Relaxed structures: Fm-3m Ag(100) on P63/mmc Ti2AlC(0001)

12 cells of Ag(100) on 12 of Ti2AlC(0001), with [02-1] along [11-20]; the film is strained by +1.8% and −4.9% in the plane and +2.1% along its normal. The learned potential PET-MAD placed the film on the substrate, for up to three pairs of terminations. DFT then relaxed up to 6 Å on each side of the interface, with the rest of the substrate held and the rest of the film rigid, and the same atoms of each slab alone.

The interface (Ag72Al24C24Ti48), relaxed in r2SCAN+rVV10:
168
Lattice="-9.156 0 0 3.052 -10.5724 0 0 0 38.4" pbc="T T F"
Al -6.098 -8.812 7.126
Al -3.046 -8.812 7.126
Al 0.006 -8.812 7.126
Al -4.572 -6.169 7.126
Al -1.52 -6.169 7.126
Al 1.532 -6.169 7.126
Al -6.098 -3.526 7.126
Al -3.046 -3.526 7.126
Al 0.006 -3.526 7.126
Al -7.624 -0.883 7.126
Al -4.572 -0.883 7.126
Al -1.52 -0.883 7.126
Ti -4.577 -9.692 9.359
Ti -1.525 -9.692 9.359
Ti 1.527 -9.692 9.359
Ti -6.103 -7.049 9.359
Ti -3.051 -7.049 9.359
Ti 0.001 -7.049 9.359
Ti -7.629 -4.406 9.359
Ti -4.577 -4.406 9.359
Ti -1.525 -4.406 9.359
Ti -6.103 -1.763 9.359
Ti -3.051 -1.763 9.359
Ti 0.001 -1.763 9.359
C -4.577 -7.93 10.522
C -1.525 -7.93 10.522
C 1.527 -7.93 10.522
C -6.103 -5.287 10.522
C -3.051 -5.287 10.522
C 0.001 -5.287 10.522
C -7.629 -2.644 10.522
C -4.577 -2.644 10.522
C -1.525 -2.644 10.522
C -9.155 -0.001 10.522
C -6.103 -0.001 10.522
C -3.051 -0.001 10.522
Ti -6.103 -8.811 11.668
Ti -3.051 -8.811 11.668
Ti 0.001 -8.811 11.668
Ti -4.577 -6.168 11.668
Ti -1.525 -6.168 11.668
Ti 1.527 -6.168 11.668
Ti -6.103 -3.525 11.668
Ti -3.051 -3.525 11.668
Ti 0.001 -3.525 11.668
Ti -7.629 -0.881 11.668
Ti -4.577 -0.881 11.668
Ti -1.525 -0.881 11.668
Al -4.578 -9.691 13.917
Al -1.526 -9.691 13.917
Al 1.526 -9.691 13.917
Al -6.104 -7.048 13.917
Al -3.052 -7.048 13.917
Al 0 -7.048 13.917
Al -7.63 -4.405 13.917
Al -4.578 -4.405 13.917
Al -1.526 -4.405 13.917
Al -6.104 -1.762 13.917
Al -3.052 -1.762 13.917
Al 0 -1.762 13.917
Ti -6.103 -8.821 16.163
Ti -3.061 -8.812 16.158
Ti 0.003 -8.817 16.155
Ti -4.6 -6.163 16.175
Ti -1.542 -6.162 16.167
Ti 1.513 -6.171 16.18
Ti -6.104 -3.531 16.196
Ti -3.056 -3.522 16.182
Ti 0.008 -3.533 16.188
Ti -7.611 -0.9 16.178
Ti -4.567 -0.888 16.174
Ti -1.505 -0.895 16.169
C 0.021 -10.569 17.324
C -4.597 -7.933 17.32
C -1.552 -7.922 17.3
C 1.512 -7.946 17.328
C -6.119 -5.293 17.35
C -3.073 -5.282 17.326
C -0.016 -5.303 17.347
C -4.571 -2.641 17.35
C -1.517 -2.647 17.344
C -9.125 -0.018 17.331
C -6.082 -0.001 17.328
C -7.611 -2.659 17.361
Ti -4.551 -9.699 18.442
Ti -1.502 -9.661 18.422
Ti 1.57 -9.721 18.44
Ti -6.143 -7.072 18.45
Ti -0.04 -7.095 18.438
Ti -3.105 -7.039 18.44
Ti -7.648 -4.433 18.495
Ti -4.593 -4.4 18.487
Ti -1.538 -4.408 18.451
Ti 0.031 -1.782 18.477
Ti -6.081 -1.746 18.491
Ti -3.03 -1.736 18.454
Ag 0.619 -8.993 20.824
Ag -5.421 -8.538 20.806
Ag -2.142 -8.003 20.812
Ag 0.737 -6.204 20.814
Ag -5.631 -5.767 20.834
Ag -2.823 -5.299 20.765
Ag -0.309 -3.645 20.789
Ag -3.862 -2.768 20.836
Ag -1.451 -1.071 20.755
Ag -7.699 -0.669 20.786
Ag -4.832 -0.217 20.825
Ag -6.644 -3.22 20.862
Ag 2.814 -10.21 22.937
Ag -3.465 -9.528 22.886
Ag -4.05 -6.854 22.914
Ag -1.217 -5.849 22.947
Ag 2.134 -7.539 22.954
Ag -2.091 -3.212 22.97
Ag 0.635 -2.245 23.028
Ag -3.005 -0.585 23.012
Ag -7.631 -4.84 23.067
Ag -4.836 -4.197 23.057
Ag -5.735 -1.597 23.06
Ag -0.691 -8.517 23.163
Ag -5.201 -8.521 25.026
Ag -1.681 -10.314 25.114
Ag 1.161 -9.373 25.106
Ag -2.428 -7.653 25.114
Ag 0.427 -6.714 25.11
Ag -5.901 -5.886 25.09
Ag -3.084 -5.012 25.074
Ag -0.348 -4.073 25.095
Ag -3.891 -2.374 25.108
Ag -1.147 -1.438 25.088
Ag -7.513 -0.574 25.092
Ag -6.698 -3.222 25.156
Ag 2.952 -10.275 27.192
Ag -3.407 -9.394 27.192
Ag -0.609 -8.513 27.192
Ag 2.189 -7.632 27.192
Ag -4.17 -6.751 27.192
Ag -1.372 -5.87 27.192
Ag 1.426 -4.989 27.192
Ag -4.933 -4.108 27.192
Ag -2.135 -3.227 27.192
Ag 0.663 -2.346 27.192
Ag -5.696 -1.465 27.192
Ag -2.898 -0.584 27.192
Ag -1.628 -10.28 29.281
Ag 1.169 -9.399 29.281
Ag -5.189 -8.518 29.281
Ag -2.391 -7.637 29.281
Ag 0.406 -6.756 29.281
Ag -5.952 -5.875 29.281
Ag -3.154 -4.994 29.281
Ag -0.357 -4.113 29.281
Ag -6.715 -3.232 29.281
Ag -3.917 -2.351 29.281
Ag -1.12 -1.47 29.281
Ag -7.478 -0.589 29.281
Ag 2.947 -10.279 31.336
Ag -3.411 -9.398 31.336
Ag -0.613 -8.517 31.336
Ag 2.184 -7.636 31.336
Ag -4.174 -6.755 31.336
Ag -1.376 -5.874 31.336
Ag 1.421 -4.993 31.336
Ag -4.937 -4.112 31.336
Ag -2.139 -3.231 31.336
Ag 0.658 -2.35 31.336
Ag -5.7 -1.469 31.336
Ag -2.902 -0.588 31.336

The strained slab of Fm-3m Ag(100) alone (Ag72), relaxed in r2SCAN+rVV10:
72
Lattice="-9.156 0 0 3.052 -10.5724 0 0 0 24" pbc="T T F"
Ag -1.621 -10.273 6.814
Ag 1.177 -9.392 6.814
Ag -5.181 -8.511 6.814
Ag -2.384 -7.63 6.814
Ag 0.414 -6.749 6.814
Ag -5.944 -5.868 6.814
Ag -3.147 -4.987 6.814
Ag -0.349 -4.106 6.814
Ag -6.707 -3.225 6.814
Ag -3.909 -2.344 6.814
Ag -1.112 -1.462 6.814
Ag -7.47 -0.582 6.814
Ag 2.96 -10.274 8.869
Ag -3.399 -9.393 8.869
Ag -0.601 -8.511 8.869
Ag 2.197 -7.63 8.869
Ag -4.162 -6.749 8.869
Ag -1.364 -5.868 8.869
Ag 1.434 -4.987 8.869
Ag -4.925 -4.106 8.869
Ag -2.127 -3.225 8.869
Ag 0.671 -2.344 8.869
Ag -5.688 -1.463 8.869
Ag -2.89 -0.582 8.869
Ag -1.617 -10.273 10.957
Ag 1.18 -9.392 10.957
Ag -5.178 -8.511 10.957
Ag -2.38 -7.63 10.957
Ag 0.417 -6.749 10.957
Ag -5.941 -5.868 10.957
Ag -3.143 -4.987 10.957
Ag -0.346 -4.106 10.957
Ag -6.704 -3.225 10.957
Ag -3.906 -2.344 10.957
Ag -1.109 -1.463 10.957
Ag -7.467 -0.582 10.957
Ag 2.962 -10.273 13.043
Ag -3.396 -9.392 13.043
Ag -0.599 -8.511 13.043
Ag 2.199 -7.63 13.043
Ag -4.16 -6.749 13.043
Ag -1.362 -5.868 13.043
Ag 1.436 -4.987 13.043
Ag -4.923 -4.106 13.043
Ag -2.125 -3.225 13.043
Ag 0.673 -2.344 13.043
Ag -5.686 -1.463 13.043
Ag -2.888 -0.582 13.043
Ag -1.618 -10.278 15.132
Ag 1.179 -9.397 15.132
Ag -5.179 -8.516 15.132
Ag -2.381 -7.635 15.132
Ag 0.416 -6.754 15.132
Ag -5.942 -5.873 15.132
Ag -3.144 -4.992 15.132
Ag -0.347 -4.111 15.132
Ag -6.705 -3.23 15.132
Ag -3.907 -2.349 15.132
Ag -1.11 -1.468 15.132
Ag -7.468 -0.587 15.132
Ag 2.957 -10.277 17.186
Ag -3.401 -9.396 17.186
Ag -0.603 -8.515 17.186
Ag 2.194 -7.634 17.186
Ag -4.164 -6.753 17.186
Ag -1.366 -5.872 17.186
Ag 1.431 -4.991 17.186
Ag -4.927 -4.11 17.186
Ag -2.129 -3.229 17.186
Ag 0.668 -2.348 17.186
Ag -5.69 -1.467 17.186
Ag -2.892 -0.586 17.186

The interface (Ag72Al24C24Ti48), relaxed in r2SCAN+rVV10:
168
Lattice="-9.156 0 0 3.052 -10.5724 0 0 0 38.4" pbc="T T F"
Ti -6.103 -8.813 7.208
Ti -3.051 -8.813 7.208
Ti 0.001 -8.813 7.208
Ti -4.577 -6.17 7.208
Ti -1.525 -6.17 7.208
Ti 1.527 -6.17 7.208
Ti -6.103 -3.527 7.208
Ti -3.051 -3.527 7.208
Ti 0.001 -3.527 7.208
Ti -7.629 -0.883 7.208
Ti -4.577 -0.883 7.208
Ti -1.525 -0.883 7.208
C -4.576 -7.933 8.358
C -1.524 -7.933 8.358
C 1.528 -7.933 8.358
C -6.102 -5.289 8.358
C -3.05 -5.289 8.358
C 0.002 -5.289 8.358
C -7.628 -2.646 8.358
C -4.576 -2.646 8.358
C -1.524 -2.646 8.358
C -9.154 -0.003 8.358
C -6.102 -0.003 8.358
C -3.05 -0.003 8.358
Ti -4.575 -9.694 9.506
Ti -1.523 -9.694 9.506
Ti 1.529 -9.694 9.506
Ti -6.101 -7.051 9.506
Ti -3.049 -7.051 9.506
Ti 0.003 -7.051 9.506
Ti -7.627 -4.408 9.506
Ti -4.575 -4.408 9.506
Ti -1.523 -4.408 9.506
Ti -6.101 -1.765 9.506
Ti -3.049 -1.765 9.506
Ti 0.003 -1.765 9.506
Al -6.104 -8.81 11.765
Al -3.052 -8.81 11.765
Al 0 -8.81 11.765
Al -4.578 -6.167 11.765
Al -1.526 -6.167 11.765
Al 1.526 -6.167 11.765
Al -6.104 -3.524 11.765
Al -3.052 -3.524 11.765
Al 0 -3.524 11.765
Al -7.63 -0.881 11.765
Al -4.578 -0.881 11.765
Al -1.526 -0.881 11.765
Ti -4.564 -9.688 14.04
Ti -1.512 -9.689 14.042
Ti 1.539 -9.69 14.041
Ti -6.096 -7.043 14.039
Ti -3.041 -7.043 14.04
Ti 0.009 -7.046 14.04
Ti -7.625 -4.401 14.041
Ti -4.572 -4.399 14.042
Ti -1.521 -4.403 14.042
Ti -6.093 -1.758 14.043
Ti -3.042 -1.761 14.044
Ti 0.01 -1.761 14.042
C -6.086 -10.569 15.18
C -3.035 -10.568 15.182
C -4.564 -7.922 15.177
C -1.509 -7.926 15.182
C 1.542 -7.925 15.18
C -6.099 -5.278 15.179
C -3.045 -5.28 15.183
C 0.006 -5.283 15.181
C -7.619 -2.638 15.182
C -4.568 -2.639 15.186
C -1.515 -2.643 15.184
C -3.033 0 15.183
Ti -6.08 -8.803 16.333
Ti -3.032 -8.803 16.331
Ti 0.025 -8.81 16.335
Ti -4.577 -6.157 16.329
Ti -1.519 -6.164 16.337
Ti 1.531 -6.161 16.334
Ti -6.098 -3.517 16.338
Ti -3.044 -3.522 16.343
Ti 0.013 -3.524 16.338
Ti -7.61 -0.877 16.337
Ti -4.558 -0.877 16.34
Ti -1.5 -0.886 16.335
Al 1.638 -9.752 18.543
Al -1.481 -9.669 18.541
Al -3.143 -7.008 18.54
Al -4.517 -9.722 18.551
Al -0.012 -7.056 18.558
Al -6.147 -7.048 18.557
Al -7.625 -4.421 18.595
Al -4.632 -4.391 18.574
Al -1.502 -4.377 18.57
Al -6.071 -1.761 18.589
Al 0.104 -1.808 18.595
Al -2.986 -1.728 18.572
Ag 0.174 -8.915 20.558
Ag -5.986 -8.818 20.591
Ag -2.968 -8.711 20.564
Ag -1.647 -6.195 20.563
Ag -3.095 -3.502 20.586
Ag -4.473 -0.787 20.619
Ag 1.418 -6.26 20.67
Ag -4.744 -6.105 20.667
Ag -0.004 -3.659 20.729
Ag -6.132 -3.46 20.73
Ag -1.339 -0.981 20.674
Ag -7.468 -0.796 20.74
Ag -3.437 -6.965 22.929
Ag -4.396 -4.336 22.944
Ag -6.015 -10.321 22.96
Ag -3.152 -9.734 23.035
Ag -6.671 -7.607 22.983
Ag -0.762 -5.634 23.022
Ag -7.189 -4.894 23.003
Ag -1.758 -3.052 22.97
Ag -8.153 -2.339 23.006
Ag -5.383 -1.766 23.005
Ag -2.775 -0.448 22.957
Ag -0.535 -8.369 23.073
Ag -1.326 -10.334 25.145
Ag 1.462 -9.376 25.083
Ag -4.853 -8.593 25.059
Ag 0.799 -6.715 25.129
Ag -5.5 -5.944 25.08
Ag -2.716 -5.012 25.092
Ag -3.552 -2.392 25.104
Ag -0.813 -1.435 25.118
Ag -2.057 -7.669 25.222
Ag 0.046 -4.048 25.152
Ag -6.311 -3.306 25.162
Ag -7.169 -0.685 25.154
Ag -5.847 -10.305 27.223
Ag -3.049 -9.424 27.223
Ag -0.251 -8.543 27.223
Ag -6.61 -7.662 27.223
Ag -3.812 -6.781 27.223
Ag -1.014 -5.9 27.223
Ag -7.373 -5.019 27.223
Ag -4.575 -4.138 27.223
Ag -1.777 -3.257 27.223
Ag -8.136 -2.376 27.223
Ag -5.338 -1.495 27.223
Ag -2.54 -0.614 27.223
Ag -1.271 -10.31 29.311
Ag 1.527 -9.429 29.311
Ag -4.832 -8.548 29.311
Ag -2.034 -7.667 29.311
Ag 0.764 -6.786 29.311
Ag -5.595 -5.905 29.311
Ag -2.797 -5.024 29.311
Ag 0.001 -4.143 29.311
Ag -6.357 -3.262 29.311
Ag -3.56 -2.381 29.311
Ag -0.762 -1.5 29.311
Ag -7.12 -0.619 29.311
Ag -5.851 -10.309 31.366
Ag -3.053 -9.428 31.366
Ag -0.256 -8.547 31.366
Ag -6.614 -7.666 31.366
Ag -3.817 -6.785 31.366
Ag -1.019 -5.904 31.366
Ag -7.377 -5.023 31.366
Ag -4.58 -4.142 31.366
Ag -1.782 -3.261 31.366
Ag -8.14 -2.38 31.366
Ag -5.343 -1.499 31.366
Ag -2.545 -0.618 31.366
